Relaxed structures: Fm-3m K2SiF6(111) on P-3m1 Ba5Ta4O15(0001)

1 cell of K2SiF6(111) on 1 of Ba5Ta4O15(0001), with [1-10] along [11-20]; the film is strained by +3.4% and +3.4% in the plane and −2.2% along its normal. The learned potential PET-MAD placed the film on the substrate, for up to three pairs of terminations. DFT then relaxed up to 6 Å on each side of the interface, with the rest of the substrate held and the rest of the film rigid, and the same atoms of each slab alone.

The interface (10 Ba, 24 F, 8 K, 30 O, 4 Si and 8 Ta atoms), relaxed in r2SCAN+rVV10:
84
Lattice="5.779 0 0 -2.8895 5.0047 0 0 0 53.76" pbc="T T F"
Ba 0.001 3.341 7.138
O 1.406 0.821 7.45
O 4.361 0.809 7.454
O 2.891 3.374 7.456
Ta 5.777 0.002 8.299
Ba 2.888 1.669 9.467
O -0.001 1.703 9.77
O -1.414 4.154 9.767
O 1.416 4.152 9.77
Ta 0 3.337 10.814
Ba 0 0 12.038
O 2.889 0 12.038
O -1.445 2.502 12.038
O 1.445 2.502 12.038
Ta 2.889 1.668 13.262
O 1.459 0.842 14.29
O 4.32 0.842 14.29
O 2.889 3.32 14.29
Ba 0 3.337 14.535
Ta 0 0 15.739
O 0 1.644 16.595
O -1.466 4.183 16.595
O 1.466 4.183 16.595
Ba 2.889 1.668 17.124
Ba 0 3.337 18.734
O 1.424 0.822 19.263
O 4.355 0.822 19.263
O 2.89 3.361 19.263
Ta 0 0 20.119
Ba 2.889 1.668 21.323
O 0 1.685 21.568
O -1.431 4.162 21.568
O 1.431 4.162 21.568
Ta 0 3.337 22.597
Ba 0 0 23.82
O 2.889 0 23.82
O -1.445 2.502 23.82
O 1.445 2.502 23.82
Ta 2.89 1.668 25.036
O 1.472 0.846 26.085
O 4.311 0.852 26.085
O 2.887 3.307 26.085
Ba 0.001 3.336 26.352
Ta -2.888 5.004 27.554
O 0.013 1.635 28.401
O -1.477 4.177 28.401
O 1.469 4.196 28.401
Ba 2.892 1.667 28.701
K 0.005 3.335 30.599
F 1.722 0.946 31.139
F 4.107 1.008 31.135
F 2.861 3.043 31.138
Si 2.898 1.665 32.155
F 2.938 0.276 33.099
F 1.679 2.326 33.102
F 4.083 2.391 33.098
K -2.88 5.002 33.172
K 2.897 1.663 35.548
F -0.143 1.37 35.63
F 1.782 4.184 35.63
F -1.616 4.441 35.627
Si -2.884 4.998 36.61
F 4.522 0.552 37.593
F 1.125 0.81 37.592
F 3.05 3.624 37.591
K 0.009 3.331 37.672
K -2.882 4.999 40.009
F -1.107 2.516 40.091
F 1.273 2.773 40.089
F -0.143 4.706 40.092
Si 0.006 3.33 41.072
K 2.898 1.663 42.134
F 0.161 1.956 42.053
F -1.257 3.889 42.054
F 1.125 4.146 42.053
K 0.007 3.325 44.486
F 1.712 0.941 44.611
F 4.109 0.993 44.613
F 2.864 3.043 44.615
Si 2.895 1.659 45.609
K -2.881 4.993 46.549
F 2.925 0.259 46.556
F 1.669 2.33 46.557
F 4.089 2.382 46.558

The strained slab of Fm-3m K2SiF6(111) alone (24 F, 8 K and 4 Si atoms), relaxed in r2SCAN+rVV10:
36
Lattice="5.779 0 0 -2.8895 5.0047 0 0 0 28.8" pbc="T T F"
F 1.708 0.932 6.702
F 4.131 0.988 6.7
F 2.871 3.058 6.699
K 0.016 3.329 6.709
Si 2.905 1.66 7.647
F 2.94 0.276 8.646
F 1.69 2.325 8.646
F 4.089 2.382 8.643
K -2.872 4.995 8.755
K 2.906 1.655 11.108
F -0.134 1.362 11.191
F 1.791 4.176 11.19
F -1.607 4.434 11.188
Si -2.875 4.991 12.17
F 4.531 0.545 13.153
F 1.134 0.802 13.152
K 0.018 3.324 13.233
F 3.059 3.617 13.151
F 1.282 2.765 15.649
K -2.873 4.992 15.57
F -1.098 2.508 15.652
F -0.134 4.699 15.652
Si 0.015 3.323 16.632
F 0.17 1.949 17.613
F -1.248 3.881 17.615
F 1.134 4.139 17.614
K 2.907 1.655 17.694
K 0.016 3.318 20.046
F 1.722 0.933 20.172
F 4.119 0.986 20.174
F 2.873 3.036 20.175
Si 2.904 1.651 21.169
F 2.934 0.252 22.117
F 1.678 2.323 22.117
F 4.098 2.375 22.119
K -2.873 4.986 22.109
